Relaxed crystal structures

Ag3CuO2 (R-3m), relaxed in r2SCAN+U:
{"group": "R-3m", "cell": {"a": 6.953, "c": 7.127}, "sites": [["Cu", "3a", 0, 0, 0], ["Ag", "9e", 0.5, 0, 0], ["O", "6c", 0, 0, 0.2548]]}

Cu3AuO2 (R-3m), relaxed in r2SCAN+U:
{"group": "R-3m", "cell": {"a": 6.118, "c": 7.807}, "sites": [["Au", "3a", 0, 0, 0], ["Cu", "9e", 0.5, 0, 0], ["O", "6c", 0, 0, 0.2604]]}

Cu2HgO4 (I41/amd), relaxed in r2SCAN+U:
{"group": "I4_1/amd", "origin": 2, "cell": {"a": 5.457, "c": 11.661}, "sites": [["Cu", "8c", 0, 0, 0], ["Hg", "4b", 0, 0.25, 0.375], ["O", "16h", 0, 0.0273, 0.7655]]}

AgCu3O2 (Ibam), relaxed in r2SCAN+U:
{"group": "Ibam", "cell": {"a": 6.638, "b": 8.469, "c": 6.012}, "sites": [["Ag", "4c", 0, 0, 0], ["Cu", "4d", 0.5, 0, 0], ["Cu", "8e", 0.25, 0.25, 0.25], ["O", "8j", 0.2747, 0.1272, 0]]}

Cu2PdO2 (P2/m), relaxed in r2SCAN+U:
{"group": "P2/m", "cell": {"a": 5.636, "b": 2.993, "c": 5.993, "beta": 123.33}, "sites": [["Pd", "1a", 0, 0, 0], ["Cu", "1e", 0.5, 0.5, 0], ["Cu", "1f", 0, 0.5, 0.5], ["O", "2n", 0.115, 0.5, 0.8519]]}

NaAgCu2O4 (P-1), relaxed in r2SCAN+U:
{"group": "P-1", "cell": {"a": 3.474, "b": 5.56, "c": 6.622, "alpha": 65.07, "beta": 124.81, "gamma": 115.32}, "sites": [["Cu", "1a", 0, 0, 0], ["Cu", "1c", 0, 0.5, 0], ["Ag", "1b", 0, 0, 0.5], ["Na", "1g", 0, 0.5, 0.5], ["O", "2i", 0.3092, 0.2166, 0.2251], ["O", "2i", 0.3322, 0.7319, 0.2201]]}

Ag2Cu9AuO6 (P-3m1), relaxed in r2SCAN+U:
{"group": "P-3m1", "cell": {"a": 5.855, "c": 8.539}, "sites": [["Au", "1a", 0, 0, 0], ["Ag", "2d", "1/3", "2/3", 0.6642], ["Cu", "3e", 0.5, 0, 0], ["Cu", "6i", 0.1685, 0.8315, 0.3245], ["O", "2c", 0, 0, 0.2418], ["O", "2d", "1/3", "2/3", 0.414], ["O", "2d", "1/3", "2/3", 0.9125]]}
